Relaxed surfaces of CoTi7N8 (Fm-3m)

Miller indices refer to the conventional cell with roughly a = 8.4 Å. A slab's termination, or an adsorbate's site, needn't be the most stable one. Unless it was free, the lattice is the bulk crystal's, which may come from another functional.

A (100) slab (3 Co, 24 N and 21 Ti atoms, net moment 7.6 μB), relaxed in r2SCAN with the first 16 atoms held:
48
Lattice="5.9777 0 0 0 5.9777 0 0 0 25.3125" pbc="T T F"
N 2.989 0 11.622
Ti 1.494 1.494 11.622
Ti 4.483 1.494 11.622
N 0 2.989 11.622
N 2.989 2.989 11.577
Ti 1.494 4.483 11.622
Ti 4.483 4.483 11.622
N 0 0 11.668
Ti 0 0 13.736
Ti 2.989 0 13.736
N 1.462 1.462 13.736
N 4.515 1.462 13.736
Ti 0 2.989 13.736
Co 2.989 2.989 13.736
N 1.462 4.515 13.736
N 4.515 4.515 13.736
N 0 0 7.241
N 2.989 0 7.371
N 0 2.989 7.371
N 2.989 2.989 7.362
Ti 1.485 1.485 7.53
Ti 4.493 1.485 7.53
Ti 1.485 4.493 7.53
Ti 4.493 4.493 7.53
Co 0 0 9.407
Ti 2.989 0 9.524
N 1.51 1.51 9.5
N 4.468 1.51 9.5
Ti 0 2.989 9.524
Ti 2.989 2.989 9.524
N 1.51 4.468 9.5
N 4.468 4.468 9.5
N 0 0 15.777
N 2.989 0 15.862
Ti 1.474 1.474 15.855
Ti 4.504 1.474 15.855
N 0 2.989 15.862
N 2.989 2.989 15.935
Ti 1.474 4.504 15.855
Ti 4.504 4.504 15.855
Co 0 0 17.833
Ti 2.989 0 17.845
Ti 0 2.989 17.845
Ti 2.989 2.989 17.897
N 1.545 1.545 17.985
N 4.433 1.545 17.985
N 1.545 4.433 17.985
N 4.433 4.433 17.985

A (100) slab (2 Co, 16 N and 14 Ti atoms, net moment 5.3 μB), relaxed in RPBE with the first 16 atoms held:
32
Lattice="6.0374 0 0 0 6.0374 0 0 0 21.1475" pbc="T T F"
N 3.019 3.019 9.441
N 0 0 9.528
N 3.019 0 9.485
Ti 1.509 1.509 9.485
Ti 4.528 1.509 9.485
N 0 3.019 9.485
Ti 1.509 4.528 9.485
Ti 4.528 4.528 9.485
Ti 0 0 11.619
Ti 3.019 0 11.619
N 1.478 1.478 11.619
N 4.559 1.478 11.619
Ti 0 3.019 11.619
Co 3.019 3.019 11.619
N 1.478 4.559 11.619
N 4.559 4.559 11.619
N 1.561 1.561 7.335
N 4.476 1.561 7.335
N 1.561 4.476 7.335
N 4.476 4.476 7.335
Ti 3.019 3.019 7.426
Co 0 0 7.499
Ti 3.019 0 7.486
Ti 0 3.019 7.486
Ti 1.517 1.517 13.605
Ti 4.521 1.517 13.605
Ti 1.517 4.521 13.605
Ti 4.521 4.521 13.605
N 0 0 13.809
N 3.019 0 13.768
N 0 3.019 13.768
N 3.019 3.019 13.885

A (100) slab (2 Co, 16 N and 14 Ti atoms, net moment 5.2 μB), relaxed in RPBE with the first 16 atoms held:
32
Lattice="6.0374 0 0 0 6.0374 0 0 0 21.1475" pbc="T T F"
N 3.019 3.019 6.012
N 0 0 6.089
N 3.019 0 6.13
N 0 3.019 6.13
Ti 1.517 1.517 6.293
Ti 4.521 1.517 6.293
Ti 1.517 4.521 6.293
Ti 4.521 4.521 6.293
Ti 0 0 8.278
Ti 3.019 0 8.278
N 1.478 1.478 8.278
N 4.559 1.478 8.278
Ti 0 3.019 8.278
Co 3.019 3.019 8.278
N 1.478 4.559 8.278
N 4.559 4.559 8.278
N 0 0 10.369
Ti 1.473 1.473 10.385
Ti 4.565 1.473 10.385
Ti 1.473 4.565 10.385
Ti 4.565 4.565 10.385
N 3.019 0 10.458
N 0 3.019 10.458
N 3.019 3.019 10.48
Co 0 0 12.425
Ti 3.019 0 12.425
Ti 0 3.019 12.425
Ti 3.019 3.019 12.44
N 1.56 1.56 12.563
N 4.478 1.56 12.563
N 1.56 4.478 12.563
N 4.478 4.478 12.563

A (100) slab with H added as an adsorbate (2 Co, 1 H, 16 N and 14 Ti atoms, net moment 4 μB), relaxed in RPBE with the first 16 atoms held:
33
Lattice="6.0374 0 0 0 6.0374 0 0 0 21.1475" pbc="T T F"
N 1.561 1.561 6.085
N 4.476 1.561 6.085
N 1.561 4.476 6.085
N 4.476 4.476 6.085
Co 0 0 6.249
Ti 3.019 0 6.236
Ti 0 3.019 6.236
Ti 3.019 3.019 6.176
N 3.019 0 8.235
Ti 1.509 1.509 8.235
Ti 4.528 1.509 8.235
N 0 3.019 8.235
N 3.019 3.019 8.191
Ti 1.509 4.528 8.235
Ti 4.528 4.528 8.235
N 0 0 8.278
Co 3.019 3.019 10.2
Ti 3.019 0 10.319
Ti 0 3.019 10.319
Ti 0 0 10.362
N 1.513 1.513 10.413
N 4.524 1.513 10.413
N 1.513 4.524 10.413
N 4.524 4.524 10.413
Ti 1.487 1.487 12.374
Ti 4.55 1.487 12.374
Ti 1.487 4.55 12.374
Ti 4.55 4.55 12.374
N 3.019 0 12.522
N 0 3.019 12.522
N 0 0 12.562
N 3.019 3.019 13.112
H 3.019 3.019 14.148

A (100) slab (2 Co, 16 N and 14 Ti atoms, net moment 5.5 μB), relaxed in RPBE with the first 16 atoms held:
32
Lattice="6.0374 0 0 0 6.0374 0 0 0 21.1475" pbc="T T F"
N 1.561 1.561 6.085
N 4.476 1.561 6.085
N 1.561 4.476 6.085
N 4.476 4.476 6.085
Co 0 0 6.249
Ti 3.019 0 6.236
Ti 0 3.019 6.236
Ti 3.019 3.019 6.176
N 3.019 0 8.235
Ti 1.509 1.509 8.235
Ti 4.528 1.509 8.235
N 0 3.019 8.235
N 3.019 3.019 8.191
Ti 1.509 4.528 8.235
Ti 4.528 4.528 8.235
N 0 0 8.278
Ti 3.019 0 10.304
Ti 0 3.019 10.304
Ti 0 0 10.364
N 1.506 1.506 10.4
N 4.531 1.506 10.4
N 1.506 4.531 10.4
N 4.531 4.531 10.4
Co 3.019 3.019 10.563
Ti 1.517 1.517 12.369
Ti 4.52 1.517 12.369
Ti 1.517 4.52 12.369
Ti 4.52 4.52 12.369
N 3.019 0 12.512
N 0 3.019 12.512
N 0 0 12.564
N 3.019 3.019 12.704
